Computed properties of Fr2Cu2Br3Cl3 (R-3m)

This crystal was derived from FrPdBr3 (Pm-3m; itself a constructed crystal) by making a 1 + 1 superlattice of Br and Cl (111) planes (on the ordered crystal's own axes), then replacing Pd by Cu.

VASP relaxed the cell in r2SCAN, with PBE PAW potentials (Cl, Cu, Br, Fr_sv), a 500 eV cutoff, Gaussian smearing of 0.1 eV. A copy was also relaxed with PBEsol (VASP).

Computing times, on virtual CPUs of a shared Intel Xeon server
Method | k-points | One run
r2SCAN (VASP) | 5×5×5 | 3.2 min on 6 CPUs
PBEsol (VASP) | 5×5×5 | 3.7 min on 1 CPU
HSE06 (VASP) | 3×3×3 | 3.3 min on 16 CPUs
One run is the wall time to compute the 10-atom cell from scratch, at fixed geometry with those k-points, plus any analysis of its bands, orbitals and charges, which differs between methods.

The formation energy's elemental references include the Br2 molecule. The density of states is a broadened average over interpolated bands, and can be 20% or more from the value at the Fermi level itself.

The crystal is trigonal (R-3m). Its primitive cell in JSON:
{"lattice_angstrom": [[7.2267, 0.0, 0.0], [-3.6134, 6.2585, 0.0], [3.6134, -2.0862, 5.9272]], "species": ["Cl", "Cl", "Cl", "Br", "Br", "Br", "Cu", "Cu", "Fr", "Fr"], "fractional": [[0.5, 0.5, 0.0], [0.5, 0.0, 0.0], [0.0, 0.5, 0.0], [0.0, 0.0, 0.5], [0.0, 0.5, 0.5], [0.5, 0.0, 0.5], [0.2563, 0.7437, 0.231], [0.7437, 0.2563, 0.769], [0.0, 0.0, 0.0], [0.5, 0.5, 0.5]]}

Formation energy (eV/atom): r2SCAN gives −1.214, PBEsol gives −1.063
Volume per atom (Å³): r2SCAN gives 26.81, PBEsol gives 25.56
Density of states at E_F (states/eV per atom): r2SCAN gives 0.35, PBEsol gives 0.34

It has no band gap in r2SCAN, and the states at the Fermi level are mainly Cu d and Br p.